Crystal record: LaRhNiSi2 (P4/nmm)

The starting structure is a guess, made by putting other elements into another crystal's structure, and relaxing or resizing it with learned potentials.

How was it computed?
Structure relaxed by r2SCAN in the program VASP. Also run on that structure: the hybrid HSE06 (VASP). Relaxed separately: PBEsol (GPAW) and the machine-learned potential MACE-MPA-0.

Computing times, on virtual CPUs of a shared AMD EPYC server
Method | k-points | One run
r2SCAN (VASP) | 8×8×3 | not given
r2SCAN (GPAW) | 8×8×3 | 20 min on 8 CPUs
PBEsol (GPAW) | 8×8×3 | 16 min on 4 CPUs
TASK (VASP) | 8×8×3 | not given
HSE12s (VASP) | 8×8×4 | not given
HSE06 (VASP) | 8×8×4 | not given
MACE-MPA-0 | n/a | under 1 s on 1 CPU
One run is the wall time to compute the 10-atom cell from scratch, at fixed geometry with those k-points, plus any analysis of its bands, orbitals and charges, which differs between methods. HSE06 (VASP) takes its exact exchange from every second k-point along each axis.

The properties listed below are for a state with no moment on Ni. HSE06 tends to make a metal's bands too wide and its moments too large, so a GGA is often nearer to measurement. The density of states is a broadened average over interpolated bands, and can be 20% or more from the value at the Fermi level itself.

Where are the atoms?
{"space_group": "P4/nmm (No. 129, origin choice 1)", "abc_angstrom": [4.113, 4.113, 9.865], "angles": [90, 90, 90], "sites": [["Si", "2b", 0, 0, 0.5], ["Si", "2c", 0, 0.5, 0.1292], ["Ni", "2c", 0, 0.5, 0.381], ["Rh", "2a", 0, 0, 0], ["La", "2c", 0.5, 0, 0.2627]]}

What does the calculation predict?
Property | r2SCAN | HSE06 | PBEsol | MACE-MPA-0
Formation energy (eV/atom) | −0.985 | n/a | −0.986 | −0.955
Volume per atom (Å³) | 16.69 | n/a | 16.39 | 16.90
Bulk modulus (GPa) | n/a | n/a | n/a | 108
Density of states at E_F (states/eV per atom) | 0.35 | 0.26 | 0.42 | n/a

It has no band gap in r2SCAN. It has none in HSE12s or HSE06 either.

What is known of its stability?
At 0 K, MACE-MPA-0 finds no imaginary vibration in a supercell of 40 atoms.